Relaxed point defects in STeZn2 (I-42d)

Each is one defect in a periodic cell, named by the atoms that it adds and removes. Nearby atoms may have rearranged, and its site needn't be the most stable one. Unless it was free, the lattice is the bulk crystal's, which may come from another functional.

One S vacancy (S11Te12Zn24, charge +2), loosely relaxed in r2SCAN+rVV10:
47
Lattice="2.8617 -8.5851 -5.7068 2.8617 8.5851 -5.7068 8.5851 -2.8617 5.7068" pbc="T T T"
S 5.746 -2.972 -8.465
Te 8.612 -0.049 -8.498
S 5.673 2.986 -8.47
Zn 7.137 -1.689 -7.084
Zn 4.329 1.669 -7.082
Zn 4.27 -4.12 -7.033
Te 5.745 -5.788 -5.709
S 8.569 -2.881 -5.682
S 2.869 -2.842 -5.711
Te 5.774 0.019 -5.723
Te 11.463 -0.021 -5.666
S 2.862 2.848 -5.708
S 8.576 2.858 -5.714
Te 5.643 5.763 -5.67
Zn 7.394 -4.32 -4.261
Zn 9.736 -1.451 -4.28
Zn 4.146 -1.432 -4.34
Zn 7.411 1.433 -4.273
Zn 4.035 4.229 -4.259
Zn 12.772 -4.671 -3.881
Zn 4.387 -6.786 -3.822
S 8.471 5.687 -2.951
S 8.603 -5.746 -2.852
Te 5.726 -2.876 -2.855
S 2.952 0.04 -2.945
S 8.592 -0.004 -2.859
Te 11.362 2.846 -2.891
Te 5.74 2.855 -2.852
Te 11.454 -2.799 -2.824
Zn 1.768 -1.528 -1.878
Zn 9.635 -9.921 -1.845
Zn 7.162 -1.207 -1.463
Zn 7.188 -6.901 -1.387
Zn 10.009 -4.525 -1.435
Zn 10.019 1.139 -1.412
Zn 4.358 1.158 -1.432
Zn 7.097 4.552 -1.423
Zn 4.303 -4.447 -1.342
Te 8.592 2.875 -0.071
Te 8.577 -2.87 -0.032
S 5.769 -0.004 -0.012
Zn 4.502 -1.376 1.335
Zn 10.261 -7.11 1.394
Zn 6.899 -4.264 1.358
Zn 10.245 -1.473 1.356
Zn 6.94 1.452 1.406
Te 8.64 -0.005 2.825

One S vacancy (S11Te12Zn24, charge -2), loosely relaxed in r2SCAN+rVV10:
47
Lattice="2.8617 -8.5851 -5.7068 2.8617 8.5851 -5.7068 8.5851 -2.8617 5.7068" pbc="T T T"
S 5.729 -2.853 -8.478
Te 8.666 -0.034 -8.464
S 5.74 2.834 -8.506
Zn 4.328 -4.122 -7.115
Zn 7.213 -1.725 -7.091
Zn 4.261 1.702 -7.121
S 8.558 2.822 -5.759
S 2.86 -2.909 -5.696
Te 5.731 -0.008 -5.717
S 2.879 2.933 -5.692
Te 5.533 -5.921 -5.604
S 8.581 -2.94 -5.63
Zn 7.273 -4.401 -4.283
Zn 4.031 -1.42 -4.292
Zn 9.831 -1.431 -4.258
Zn 7.358 1.445 -4.273
Zn 4.084 4.42 -4.271
Zn 3.702 -7.66 -4.19
Zn 13.561 -3.766 -4.224
S 8.583 -5.75 -2.85
S 2.837 0.014 -2.902
S 8.592 0.031 -2.853
Te 5.69 -2.862 -2.843
Te 11.406 -2.87 -2.768
Te 5.717 2.915 -2.832
Zn 7.151 -1.186 -1.45
Zn 0.901 -0.81 -1.527
Zn 7.263 -7.031 -1.358
Zn 9.998 -4.551 -1.393
Zn 4.194 -4.463 -1.38
Zn 4.226 1.228 -1.443
Zn 10.011 1.285 -1.413
Zn 7.226 4.544 -1.415
Te 8.761 -8.839 -0.099
Te 2.694 -2.646 -0.122
Te 8.569 -2.848 0.004
S 5.746 0.064 -0.033
Te 8.801 3.076 0.081
Zn 10.26 -7.303 1.389
Zn 6.885 -4.36 1.39
Zn 4.499 -1.42 1.369
Zn 10.268 -1.364 1.417
Zn 7.027 1.535 1.357
Te 8.6 -5.811 2.734
S 5.704 -2.886 2.742
Te 8.571 0.047 2.811
Zn 7.606 -2.135 4.165

One S vacancy (S11Te12Zn24, charge +1, atomic moments summing to 0.4 μB), relaxed in r2SCAN+rVV10:
47
Lattice="2.8617 -8.5851 -5.7068 2.8617 8.5851 -5.7068 8.5851 -2.8617 5.7068" pbc="T T T"
S 5.757 -2.952 -8.491
Te 8.606 -0.059 -8.507
S 5.684 2.963 -8.486
Zn 4.258 -4.098 -7.079
Zn 7.125 -1.678 -7.073
Zn 4.332 1.665 -7.093
Te 5.747 -5.761 -5.729
S 8.591 -2.873 -5.698
Te 5.727 -0.002 -5.682
Zn 7.396 -4.294 -4.273
Zn 4.05 -1.44 -4.279
Zn 9.81 -1.414 -4.334
Zn 7.408 1.433 -4.285
Zn 4.082 4.281 -4.316
Zn 12.835 -4.618 -3.962
Zn 4.365 -6.827 -3.887
S 8.59 -5.739 -2.858
Te 5.719 -2.856 -2.853
S 2.852 0.019 -2.898
S 8.607 -0.017 -2.887
Te 5.735 2.872 -2.866
Te 11.452 -2.818 -2.827
Zn 1.256 -1.064 -1.579
Zn 7.172 -1.199 -1.455
Zn 4.315 1.156 -1.474
Zn 10.037 1.168 -1.463
Zn 7.225 -6.969 -1.391
Zn 9.999 -4.53 -1.423
Zn 7.143 4.56 -1.449
Zn 4.256 -4.408 -1.347
Te 8.722 -8.721 -0.059
S 5.705 -5.744 -0.052
Te 8.578 2.844 -0.056
S 11.433 -5.723 0.001
Te 8.587 -2.856 -0.015
Te 2.717 -2.703 -0.041
S 5.73 -0.006 -0.025
S 11.459 0.011 -0.028
Zn 10.219 -7.153 1.384
Zn 6.878 -4.298 1.357
Zn 4.514 -1.431 1.361
Zn 10.275 -1.414 1.375
Zn 6.908 1.414 1.423
Te 8.528 -5.73 2.787
S 5.695 -2.88 2.788
Te 8.618 -0.004 2.828
Zn 7.316 -1.843 4.15

One S vacancy (S11Te12Zn24, charge -1, atomic moments summing to 0.6 μB), relaxed in r2SCAN+rVV10:
47
Lattice="2.8617 -8.5851 -5.7068 2.8617 8.5851 -5.7068 8.5851 -2.8617 5.7068" pbc="T T T"
S 5.719 2.812 -8.557
S 5.736 -2.813 -8.534
Te 8.592 -0.04 -8.522
Zn 4.332 -4.083 -7.145
Zn 7.192 -1.719 -7.074
Zn 4.278 1.697 -7.106
Te 5.715 -0.014 -5.684
S 8.562 2.834 -5.749
S 2.884 2.922 -5.694
Te 5.552 -5.87 -5.621
S 8.588 -2.931 -5.644
Zn 3.724 -7.583 -4.294
Zn 7.296 -4.373 -4.276
Zn 13.49 -3.851 -4.319
Zn 4.001 -1.439 -4.273
Zn 9.824 -1.43 -4.267
Zn 7.37 1.441 -4.272
Zn 4.098 4.393 -4.273
S 8.58 -5.752 -2.852
S 2.807 0.001 -2.858
S 8.603 0.026 -2.854
Te 5.689 -2.865 -2.843
Te 11.467 -2.854 -2.819
Te 5.72 2.895 -2.823
Zn 7.154 -1.187 -1.452
Zn 7.201 -7.008 -1.403
Zn 4.21 -4.502 -1.413
Zn 10.022 -4.54 -1.438
Zn 0.991 -0.856 -1.414
Zn 4.226 1.219 -1.424
Zn 10.009 1.268 -1.407
Zn 7.22 4.521 -1.407
Te 8.723 -8.776 -0.09
Te 2.737 -2.688 -0.1
S 11.436 -5.761 -0.013
Te 8.594 -2.852 -0.024
S 5.745 0.046 -0.02
Te 8.765 3.018 0.093
Zn 10.245 -7.247 1.395
Zn 6.9 -4.328 1.382
Zn 4.52 -1.434 1.395
Zn 10.284 -1.393 1.4
Zn 6.996 1.485 1.399
Te 8.594 -5.745 2.792
S 5.75 -2.878 2.809
Te 8.594 -0.003 2.836
Zn 7.562 -2.049 4.28

One Te vacancy (S12Te11Zn24, charge +2), loosely relaxed in r2SCAN+rVV10:
47
Lattice="2.8617 -8.5851 -5.7068 2.8617 8.5851 -5.7068 8.5851 -2.8617 5.7068" pbc="T T T"
S 5.724 -2.895 -8.559
Te 8.511 0.047 -8.494
Zn 7.432 -1.969 -7.379
Zn 4.039 1.964 -7.415
Zn 4.309 -4.115 -7.13
Te 5.722 -5.753 -5.704
S 8.61 -2.907 -5.683
S 2.859 2.854 -5.696
Zn 4.02 -7.163 -4.315
Zn 7.373 -4.347 -4.299
Zn 13.148 -4.297 -4.301
Zn 9.849 -1.461 -4.283
Zn 4.083 4.304 -4.328
Zn 3.75 -1.715 -4.03
Zn 7.71 1.716 -4.028
S 2.891 -5.686 -2.867
S 8.576 -5.728 -2.859
Te 5.764 -2.802 -2.906
S 2.851 0.017 -2.88
S 8.613 -0.027 -2.871
Te 5.688 2.796 -2.882
S 8.568 5.724 -2.86
Te 11.51 -2.909 -2.795
Zn 10.023 -10.264 -1.455
Zn 7.196 -6.922 -1.412
Zn 4.294 -4.453 -1.425
Zn 9.961 -4.527 -1.422
Zn 1.414 -1.177 -1.434
Zn 7.134 -1.146 -1.412
Zn 4.278 1.152 -1.39
Zn 10.015 1.221 -1.414
Zn 7.191 4.482 -1.437
S 11.438 -5.736 -0.052
Te 8.599 -8.607 -0.021
S 5.74 -5.692 -0.045
Te 2.866 -2.816 -0.003
Te 8.566 -2.842 -0.037
S 5.708 -0.002 0.027
Te 8.592 2.848 0.026
S 11.435 5.717 -0.015
Zn 10.223 -7.152 1.385
Zn 6.929 -4.246 1.413
Zn 10.2 -1.439 1.406
Zn 6.913 1.421 1.444
Zn 4.502 -1.399 1.469
Te 8.58 -5.707 2.841
Te 8.583 0.001 2.853

One Te vacancy (S12Te11Zn24, charge -2), relaxed in r2SCAN+rVV10:
47
Lattice="2.8617 -8.5851 -5.7068 2.8617 8.5851 -5.7068 8.5851 -2.8617 5.7068" pbc="T T T"
Te 8.518 0.005 -8.577
S 5.708 2.821 -8.591
S 5.802 -2.813 -8.52
Zn 4.333 -4.003 -7.211
Zn 7.424 -0.772 -6.234
Zn 4.078 0.759 -6.127
Te 5.776 -5.706 -5.788
S 8.627 -2.831 -5.745
S 14.261 -2.849 -5.704
Te 5.709 5.685 -5.749
S 2.895 2.811 -5.626
Zn 7.325 1.086 -4.71
Zn 4.11 -1.102 -4.64
Zn 4.057 -7.073 -4.321
Zn 7.369 -4.203 -4.343
Zn 13.151 -4.35 -4.228
Zn 9.834 -1.474 -4.209
Zn 4.05 4.29 -4.199
Te 5.678 -2.656 -3.05
Te 5.809 2.673 -3.039
S 8.574 -5.674 -2.937
S 8.562 5.691 -2.889
Te 11.579 -2.818 -2.788
S 2.793 -0.027 -2.816
S 8.629 -0.01 -2.824
Zn 4.278 -4.462 -1.645
Zn 7.117 -6.866 -1.537
Zn 10.063 -4.531 -1.516
Zn 7.177 -1.206 -1.454
Zn 4.304 1.172 -1.5
Zn 7.102 4.44 -1.519
Zn 9.942 -10.253 -1.412
Zn 1.382 -1.201 -1.395
Zn 10.093 1.116 -1.413
S 11.442 -5.744 -0.056
S 5.692 -5.647 -0.14
Te 8.528 -8.541 -0.021
Te 8.594 -2.893 -0.029
S 5.701 -0.034 -0.011
Te 8.612 2.852 -0.036
Zn 10.327 -7.194 1.403
Zn 6.897 -4.341 1.374
Zn 4.458 -1.456 1.418
Zn 6.901 1.435 1.371
Zn 10.2 -1.423 1.484
Te 8.587 -5.749 2.83
Te 8.519 0.015 2.873

One Te vacancy (S12Te11Zn24, charge +1, atomic moments summing to 0.3 μB), loosely relaxed in r2SCAN+rVV10:
47
Lattice="2.8617 -8.5851 -5.7068 2.8617 8.5851 -5.7068 8.5851 -2.8617 5.7068" pbc="T T T"
S 5.726 -2.863 -8.534
Te 8.495 0.009 -8.472
S 5.733 2.841 -8.538
Zn 4.186 1.755 -7.217
Zn 4.292 -4.088 -7.148
Zn 7.116 -1.702 -7.077
Te 5.723 -5.74 -5.711
S 8.571 -2.882 -5.703
S 2.871 2.855 -5.697
Zn 4.06 -1.45 -4.365
Zn 4.046 -7.166 -4.297
Zn 7.382 -4.318 -4.28
Zn 13.142 -4.307 -4.292
Zn 9.825 -1.473 -4.293
Zn 4.065 4.32 -4.292
Zn 7.601 1.613 -4.124
S 8.581 -5.735 -2.86
Te 5.736 -2.795 -2.916
S 2.906 -0.017 -2.923
S 8.599 -0.034 -2.878
Te 5.693 2.804 -2.889
S 8.57 5.723 -2.859
Te 11.491 -2.906 -2.81
Zn 4.296 -4.471 -1.462
Zn 1.443 -1.185 -1.469
Zn 7.148 4.505 -1.452
Zn 10.022 -10.264 -1.441
Zn 7.178 -6.938 -1.435
Zn 9.991 -4.551 -1.418
Zn 7.128 -1.169 -1.414
Zn 4.275 1.152 -1.408
Zn 10.021 1.204 -1.43
Te 8.597 -8.601 -0.004
S 5.727 -5.71 -0.045
S 11.452 -5.742 -0.028
Te 2.861 -2.838 -0.015
Te 8.584 -2.849 -0.029
S 5.695 -0.014 0.031
Te 8.586 2.859 -0.002
Zn 10.255 -7.164 1.424
Zn 6.921 -4.264 1.411
Zn 10.243 -1.44 1.42
Zn 6.919 1.422 1.428
Zn 4.47 -1.414 1.477
Te 8.582 -5.717 2.835
Te 8.585 -0.012 2.842
S 8.591 -2.878 5.688

One Te vacancy (S12Te11Zn24, charge -1, atomic moments summing to 0.6 μB), relaxed in r2SCAN+rVV10:
47
Lattice="2.8617 -8.5851 -5.7068 2.8617 8.5851 -5.7068 8.5851 -2.8617 5.7068" pbc="T T T"
S 5.687 2.799 -8.561
S 5.815 -2.819 -8.529
Te 8.496 0.002 -8.522
Zn 4.345 -4 -7.215
Zn 7.303 -0.822 -6.28
Zn 4.258 0.835 -6.257
Te 5.749 -5.716 -5.762
S 2.891 -2.839 -5.755
S 8.608 -2.782 -5.686
S 2.909 2.761 -5.668
Te 5.697 5.707 -5.74
Zn 4.134 -1.155 -4.583
Zn 7.29 1.156 -4.641
Zn 4.031 -7.1 -4.303
Zn 13.191 -4.365 -4.274
Zn 7.362 -4.22 -4.322
Zn 9.9 -1.449 -4.202
Zn 4.03 4.279 -4.232
Te 5.662 -2.701 -3.014
Te 5.785 2.723 -3.001
S 8.569 -5.687 -2.92
S 2.845 0.004 -2.901
S 8.599 -0.015 -2.881
S 8.558 5.698 -2.886
Te 11.611 -2.864 -2.771
Zn 4.238 -4.482 -1.597
Zn 7.134 -6.887 -1.51
Zn 10.041 -4.533 -1.503
Zn 1.421 -1.204 -1.466
Zn 7.149 -1.2 -1.466
Zn 4.296 1.186 -1.484
Zn 7.1 4.496 -1.492
Zn 9.965 -10.268 -1.425
Zn 10.076 1.129 -1.443
S 5.664 -5.699 -0.119
Te 8.582 -8.542 -0.022
Te 8.56 -2.892 -0.036
S 5.683 -0.032 -0.007
Te 8.6 2.858 -0.038
Zn 10.344 -7.178 1.424
Zn 6.871 -4.352 1.38
Zn 4.453 -1.454 1.435
Zn 6.898 1.432 1.375
Zn 10.167 -1.407 1.456
Te 8.584 -5.746 2.814
Te 8.525 0.024 2.875
S 8.579 -2.866 5.669

One Te vacancy (S12Te11Zn24, charge -3, atomic moments summing to 0.5 μB), loosely relaxed in r2SCAN+rVV10:
47
Lattice="2.8617 -8.5851 -5.7068 2.8617 8.5851 -5.7068 8.5851 -2.8617 5.7068" pbc="T T T"
S 5.771 -2.805 -8.525
Te 8.464 -0.063 -8.458
Zn 4.327 -4.042 -7.229
Zn 6.909 -0.925 -6.115
Zn 4.482 0.919 -6.045
Te 5.767 -5.724 -5.761
S 14.281 -2.863 -5.709
S 8.642 -2.834 -5.672
Te 11.406 0.019 -5.713
S 2.882 2.839 -5.647
Zn 7.092 1.242 -4.951
Zn 4.311 -1.21 -4.905
Zn 4.091 -7.13 -4.267
Zn 7.402 -4.233 -4.312
Zn 13.103 -4.314 -4.214
Zn 9.85 -1.48 -4.178
Zn 4.016 4.309 -4.213
Te 5.682 -2.696 -3.029
Te 5.795 2.762 -2.986
S 2.883 -5.751 -2.868
S 8.584 -5.725 -2.912
S 2.863 -0.061 -2.887
S 8.581 0.022 -2.895
Te 11.451 2.838 -2.869
S 8.558 5.702 -2.885
Te 11.616 -2.775 -2.708
Zn 4.295 -4.442 -1.596
Zn 7.105 -6.919 -1.516
Zn 10.076 -4.527 -1.527
Zn 7.183 -1.183 -1.491
Zn 4.283 1.18 -1.525
Zn 7.084 4.488 -1.463
Zn 9.956 -10.265 -1.409
Zn 1.422 -1.172 -1.444
Zn 10.034 1.103 -1.437
S 11.426 -5.794 -0.085
S 5.736 -5.618 -0.138
Te 2.845 -2.868 -0.028
Te 8.604 -2.878 -0.05
S 5.694 -0.027 -0.019
Te 8.605 2.861 -0.024
Zn 10.317 -7.212 1.418
Zn 6.926 -4.311 1.382
Zn 10.267 -1.461 1.442
Zn 6.922 1.414 1.373
Zn 4.429 -1.403 1.454
Te 8.548 -0.038 2.841

One Zn vacancy (S12Te12Zn23, charge -2), loosely relaxed in r2SCAN+rVV10:
47
Lattice="2.8617 -8.5851 -5.7068 2.8617 8.5851 -5.7068 8.5851 -2.8617 5.7068" pbc="T T T"
S 5.739 -2.847 -8.568
S 5.753 2.834 -8.552
Zn 7.252 -1.606 -7.211
Zn 4.336 1.744 -7.151
Zn 4.398 -4.096 -7.086
S 2.873 -2.872 -5.71
S 8.599 -2.862 -5.722
Te 5.73 -0.007 -5.726
Te 5.609 -5.788 -5.576
Zn 7.353 -4.335 -4.37
Zn 13.183 -4.234 -4.331
Zn 4.066 -1.424 -4.278
Zn 9.807 -1.436 -4.292
Zn 7.373 1.437 -4.298
Zn 4.067 4.318 -4.291
Te 5.606 -8.483 -2.985
S 8.573 -5.725 -2.855
Te 5.731 -2.866 -2.853
S 8.585 0 -2.864
Te 11.47 -2.845 -2.845
S 2.857 -0.003 -2.845
Te 5.701 2.851 -2.844
Zn 7.096 -7.014 -1.496
Zn 10.04 -10.334 -1.398
Zn 4.23 -4.553 -1.446
Zn 10.035 -4.541 -1.448
Zn 1.372 -1.184 -1.404
Zn 7.134 -1.185 -1.435
Zn 10.018 1.214 -1.436
Zn 7.159 4.52 -1.446
Zn 4.202 1.274 -1.342
Te 8.601 -8.592 -0.02
S 5.722 -5.734 -0.016
Te 8.599 -2.853 -0.014
Te 2.88 -2.841 0.002
S 0.03 0.018 -0.014
S 5.708 -0.001 0.002
S 11.431 0.006 0.01
Te 8.59 2.866 0.011
Zn 6.922 -4.31 1.41
Zn 6.913 1.42 1.437
Zn 10.321 -7.227 1.463
Zn 4.472 -1.366 1.523
Zn 10.243 -1.419 1.452
Te 8.599 -5.741 2.826
S 5.723 -2.878 2.828
Te 8.583 0.008 2.882

One Zn vacancy (S12Te12Zn23, charge -1, atomic moments summing to 0.6 μB), relaxed in r2SCAN+rVV10:
47
Lattice="2.8617 -8.5851 -5.7068 2.8617 8.5851 -5.7068 8.5851 -2.8617 5.7068" pbc="T T T"
S 5.707 -2.891 -8.532
Zn 7.145 -1.559 -7.234
Zn 4.31 1.759 -7.168
Zn 4.322 -4.136 -7.057
S 8.553 -2.823 -5.778
S 2.901 -8.58 -5.689
S 2.871 -2.89 -5.69
Te 5.715 0.028 -5.725
Te 5.661 -5.915 -5.53
Zn 7.358 -4.318 -4.364
Zn 13.152 -4.246 -4.317
Zn 4.074 -1.438 -4.273
Zn 9.788 -1.437 -4.31
Zn 7.382 1.437 -4.282
Zn 4.06 4.318 -4.292
Te 5.682 -8.387 -3.012
S 2.897 -5.759 -2.854
S 8.606 -5.701 -2.864
Te 11.456 -2.841 -2.851
S 8.591 -0.005 -2.87
Te 5.733 -2.88 -2.848
S 2.862 -0.021 -2.849
Te 5.685 2.852 -2.831
Zn 7.149 -6.906 -1.458
Zn 10.054 -10.344 -1.381
Zn 4.22 -4.549 -1.441
Zn 10.049 -4.529 -1.429
Zn 1.359 -1.188 -1.409
Zn 7.172 -1.214 -1.449
Zn 4.261 1.193 -1.369
Zn 10.014 1.214 -1.438
Zn 7.146 4.531 -1.449
Te 8.584 -8.592 -0.044
S 5.713 -5.717 -0.002
Te 8.604 -2.868 -0.002
Te 2.87 -2.83 0.006
S 5.765 -0.016 -0.005
S 11.429 0.013 0.007
Te 8.583 2.879 0
Zn 6.912 -4.29 1.422
Zn 10.264 -1.436 1.437
Zn 6.938 1.434 1.435
Zn 10.296 -7.229 1.475
Zn 4.509 -1.374 1.454
Te 8.584 -5.738 2.823
S 5.709 -2.852 2.839
Te 8.59 -0.022 2.881

One interstitial S atom (S13Te12Zn24, charge -2), loosely relaxed in r2SCAN+rVV10:
49
Lattice="2.8617 -8.5851 -5.7068 2.8617 8.5851 -5.7068 8.5851 -2.8617 5.7068" pbc="T T T"
Te 8.594 0.03 -8.511
S 5.867 -2.54 -8.127
Zn 4.502 1.291 -7.389
Zn 4.405 -3.924 -7.147
Zn 7.22 -1.456 -6.79
Te 5.756 -5.709 -5.711
S 2.856 -2.864 -5.663
S 8.564 2.867 -5.678
S 8.601 -2.72 -5.518
Te 5.78 0.132 -5.48
Zn 4.037 3.834 -4.795
Zn 13.265 -4.484 -4.417
Zn 4.107 -7.178 -4.323
Zn 7.429 -4.303 -4.266
Zn 4.064 -1.427 -4.272
Zn 9.88 -1.372 -4.115
Zn 7.42 1.577 -4.071
Te 11.518 -3.092 -3.029
S 2.911 -5.752 -2.898
Te 5.744 -2.864 -2.851
Te 5.557 3.019 -2.944
S 8.586 -5.737 -2.812
S 2.864 -0.003 -2.843
S 8.621 0.055 -2.762
Te 11.409 2.862 -2.84
Zn 6.846 4.828 -1.555
Zn 10.06 -10.169 -1.499
Zn 4.311 1.248 -1.467
Zn 7.156 -6.901 -1.394
Zn 4.3 -4.517 -1.435
Zn 10.046 -4.523 -1.419
Zn 1.428 -1.216 -1.448
Zn 7.157 -1.172 -1.416
Zn 10.031 1.252 -1.234
S 11.491 -0.611 -0.423
Te 8.068 3.034 -0.337
Te 8.608 -8.575 0.021
Te 2.858 -2.885 -0.035
Te 8.554 -2.883 -0.004
S 5.674 -0.005 -0.026
S 10.646 1.94 0.843
Zn 6.92 1.5 1.343
Zn 6.894 -4.282 1.443
Zn 10.295 -1.461 1.366
Zn 4.479 -1.413 1.391
Zn 10.238 -7.135 1.465
S 5.69 -2.797 2.822
Te 8.644 0.076 2.81
S 8.597 -2.84 5.65

One interstitial S atom (S13Te12Zn24, charge -1, atomic moments summing to 0.6 μB), loosely relaxed in r2SCAN+rVV10:
49
Lattice="2.8617 -8.5851 -5.7068 2.8617 8.5851 -5.7068 8.5851 -2.8617 5.7068" pbc="T T T"
S 5.963 -2.709 -8.245
Zn 4.428 1.387 -7.301
Zn 4.387 -3.96 -7.147
Zn 7.279 -1.527 -6.878
S 2.993 2.475 -5.93
Te 5.782 -5.694 -5.725
S 2.89 -2.87 -5.685
S 8.563 2.852 -5.654
Te 5.674 5.68 -5.716
S 8.639 -2.783 -5.555
Te 5.798 0.049 -5.561
Zn 3.799 4.282 -4.46
Zn 4.143 -7.116 -4.302
Zn 7.424 -4.303 -4.251
Zn 4.081 -1.436 -4.262
Zn 13.452 -4.285 -4.241
Zn 9.886 -1.392 -4.182
Zn 7.382 1.524 -4.105
Te 11.514 -3.063 -3.005
Te 5.546 3.011 -2.953
S 2.897 -5.754 -2.877
S 2.871 -0.006 -2.858
Te 5.742 -8.553 -2.811
S 8.57 -5.745 -2.795
Te 5.726 -2.881 -2.824
S 8.643 0.003 -2.81
Zn 6.963 4.813 -1.55
Zn 10.094 -10.16 -1.482
Zn 4.315 1.225 -1.463
Zn 7.144 -6.913 -1.368
Zn 10.057 -4.55 -1.42
Zn 4.281 -4.549 -1.399
Zn 1.455 -1.205 -1.443
Zn 7.162 -1.182 -1.421
Zn 10.203 1.135 -1.398
Te 7.856 2.699 -0.492
Te 8.628 -8.58 0.004
Te 8.594 -2.875 -0.026
S 5.619 -0.095 -0.022
S 0.079 0.077 -0.045
S 10.283 2.248 0.65
Zn 10.272 -7.154 1.433
Zn 6.919 -4.272 1.415
Zn 4.442 -1.47 1.417
Zn 10.293 -1.462 1.368
Zn 6.788 1.38 1.43
Te 8.598 -5.699 2.82
S 5.745 -2.803 2.836
Te 8.651 0.079 2.795

One interstitial Te atom (S12Te13Zn24, charge -2), relaxed in r2SCAN+rVV10:
49
Lattice="2.8617 -8.5851 -5.7068 2.8617 8.5851 -5.7068 8.5851 -2.8617 5.7068" pbc="T T T"
S 5.373 -2.094 -8.025
Zn 4.678 1.164 -7.64
Zn 4.144 -3.98 -7.237
Zn 7.26 -1.5 -7.013
S 3.295 2.361 -6.376
Te 5.706 -5.672 -5.877
S 8.526 -2.811 -5.647
Te 11.228 0.005 -5.527
Te 5.888 0.118 -5.541
Zn 4.411 3.806 -4.945
Zn 4.148 -7.185 -4.481
Zn 13.07 -4.458 -4.378
Zn 4.082 -1.4 -4.365
Zn 7.302 -4.304 -4.331
Zn 9.603 -1.395 -4.093
Zn 7.532 1.523 -4.12
Te 2.093 3.958 -4.013
S 3.011 -5.75 -3.048
Te 11.295 -2.998 -3.042
Te 5.754 -8.544 -2.903
Te 5.736 -2.824 -2.89
S 2.85 -0.02 -2.915
Te 5.735 2.9 -2.923
S 8.492 -5.653 -2.846
Te 11.367 2.803 -2.767
S 8.443 5.659 -2.844
S 8.563 0.05 -2.657
Zn 4.279 1.222 -1.551
Zn 4.331 -4.527 -1.511
Zn 1.364 -1.174 -1.517
Zn 7.148 -6.897 -1.425
Zn 9.943 -4.475 -1.392
Zn 7.092 -1.172 -1.354
Zn 6.969 4.574 -1.402
Zn 9.675 -10.365 -1.21
Zn 10.15 1.041 -1.127
Te 2.912 -2.803 -0.124
Te 8.379 2.883 -0.111
S 5.734 -5.676 0
S 5.636 0.05 -0.02
S 11.38 5.662 -0.023
S 11.332 -5.689 0.061
Te 8.559 -2.79 0.088
Zn 10.464 -1.38 1.249
Zn 4.539 -1.429 1.419
Zn 10.179 -7.159 1.456
Zn 6.92 -4.286 1.493
Zn 6.861 1.445 1.497
Te 8.085 -0.101 3.135

One interstitial Te atom (S12Te13Zn24, charge -1, atomic moments summing to 0.7 μB), relaxed in r2SCAN+rVV10:
49
Lattice="2.8617 -8.5851 -5.7068 2.8617 8.5851 -5.7068 8.5851 -2.8617 5.7068" pbc="T T T"
S 5.327 -2.099 -7.834
Zn 4.454 1.369 -7.511
Zn 4.13 -4.048 -7.011
Zn 7.28 -1.519 -6.914
Te 5.702 -5.746 -5.759
S 8.594 -2.9 -5.687
Te 11.313 -0.032 -5.621
Te 5.774 0.166 -5.597
Zn 4.523 3.829 -4.973
Zn 4.083 -7.237 -4.375
Zn 13.082 -4.522 -4.344
Zn 7.353 -4.328 -4.32
Zn 4.014 -1.354 -4.344
Zn 9.681 -1.454 -4.196
Zn 7.531 1.503 -4.226
Te 2.394 4.281 -3.748
S 2.939 -5.749 -2.993
Te 11.344 -3 -3.026
Te 5.735 -2.816 -2.971
Te 5.733 -8.609 -2.873
S 8.546 -5.698 -2.855
S 2.791 0.047 -2.906
Te 5.765 2.821 -2.945
S 8.484 5.649 -2.877
S 8.531 -0.025 -2.824
Te 11.367 2.855 -2.846
Zn 4.378 -4.533 -1.576
Zn 7.162 -6.937 -1.462
Zn 1.369 -1.177 -1.508
Zn 4.265 1.208 -1.526
Zn 7.033 4.497 -1.482
Zn 9.944 -4.466 -1.401
Zn 7.087 -1.202 -1.409
Zn 10.02 1.117 -1.421
Zn 9.784 -10.413 -1.285
S 11.579 -0.335 -0.498
Te 2.977 -2.803 -0.196
S 5.755 -5.69 -0.06
Te 8.43 2.795 -0.122
Te 8.577 -2.761 0.046
S 5.654 0.022 -0.032
S 11.385 5.607 0.016
S 11.283 -5.686 0.094
Zn 6.927 -4.257 1.394
Zn 4.537 -1.439 1.414
Zn 10.157 -7.178 1.463
Zn 10.218 -1.177 1.503
Zn 6.879 1.402 1.458
Te 8.231 -0.126 3.062

One interstitial Zn atom (S12Te12Zn25, charge +2), relaxed in r2SCAN+rVV10:
49
Lattice="2.8617 -8.5851 -5.7068 2.8617 8.5851 -5.7068 8.5851 -2.8617 5.7068" pbc="T T T"
S 5.718 -2.87 -8.591
Zn 4.375 1.625 -7.217
Zn 7.199 -1.584 -7.062
Zn 4.299 -4.033 -7.001
Te 5.744 -5.722 -5.701
S 8.582 -2.858 -5.7
Te 5.694 0.005 -5.687
S 2.848 2.865 -5.663
Zn 4.065 -7.131 -4.284
Zn 7.388 -4.283 -4.27
Zn 13.096 -4.177 -4.273
Zn 9.795 -1.419 -4.297
Zn 7.428 1.415 -4.323
Zn 4.299 4.291 -4.278
Zn 4.049 -1.445 -4.247
Te 5.716 -8.587 -2.874
S 2.879 -5.705 -2.871
Te 5.733 -2.855 -2.859
S 8.575 -0.024 -2.88
S 8.583 -5.705 -2.85
Te 11.412 -2.852 -2.826
S 2.867 -0.014 -2.822
Te 5.776 2.799 -2.815
Zn 10.026 1.184 -1.562
Zn 7.032 4.668 -1.55
Zn 7.146 -6.92 -1.464
Zn 4.326 -4.539 -1.446
Zn 9.994 -4.531 -1.397
Zn 1.426 -1.214 -1.432
Zn 7.144 -1.194 -1.446
Zn 4.278 1.173 -1.392
Zn 9.875 -10.383 -1.289
Te 8.544 2.882 -0.058
Te 8.587 -8.557 -0.008
S 5.732 -5.741 -0.023
S 11.427 -5.699 0.024
Te 2.917 -2.843 -0.045
Te 8.566 -2.845 -0.006
S 0.02 0.002 -0.007
S 5.728 -0.013 0
Zn 10.259 -7.154 1.424
Zn 6.93 -4.322 1.39
Zn 4.535 -1.422 1.421
Zn 6.832 1.437 1.432
Zn 10.107 1.422 1.43
Zn 10.227 -1.545 1.463
Te 8.598 -5.71 2.838
S 5.736 -2.879 2.826
Te 8.524 0.002 2.94
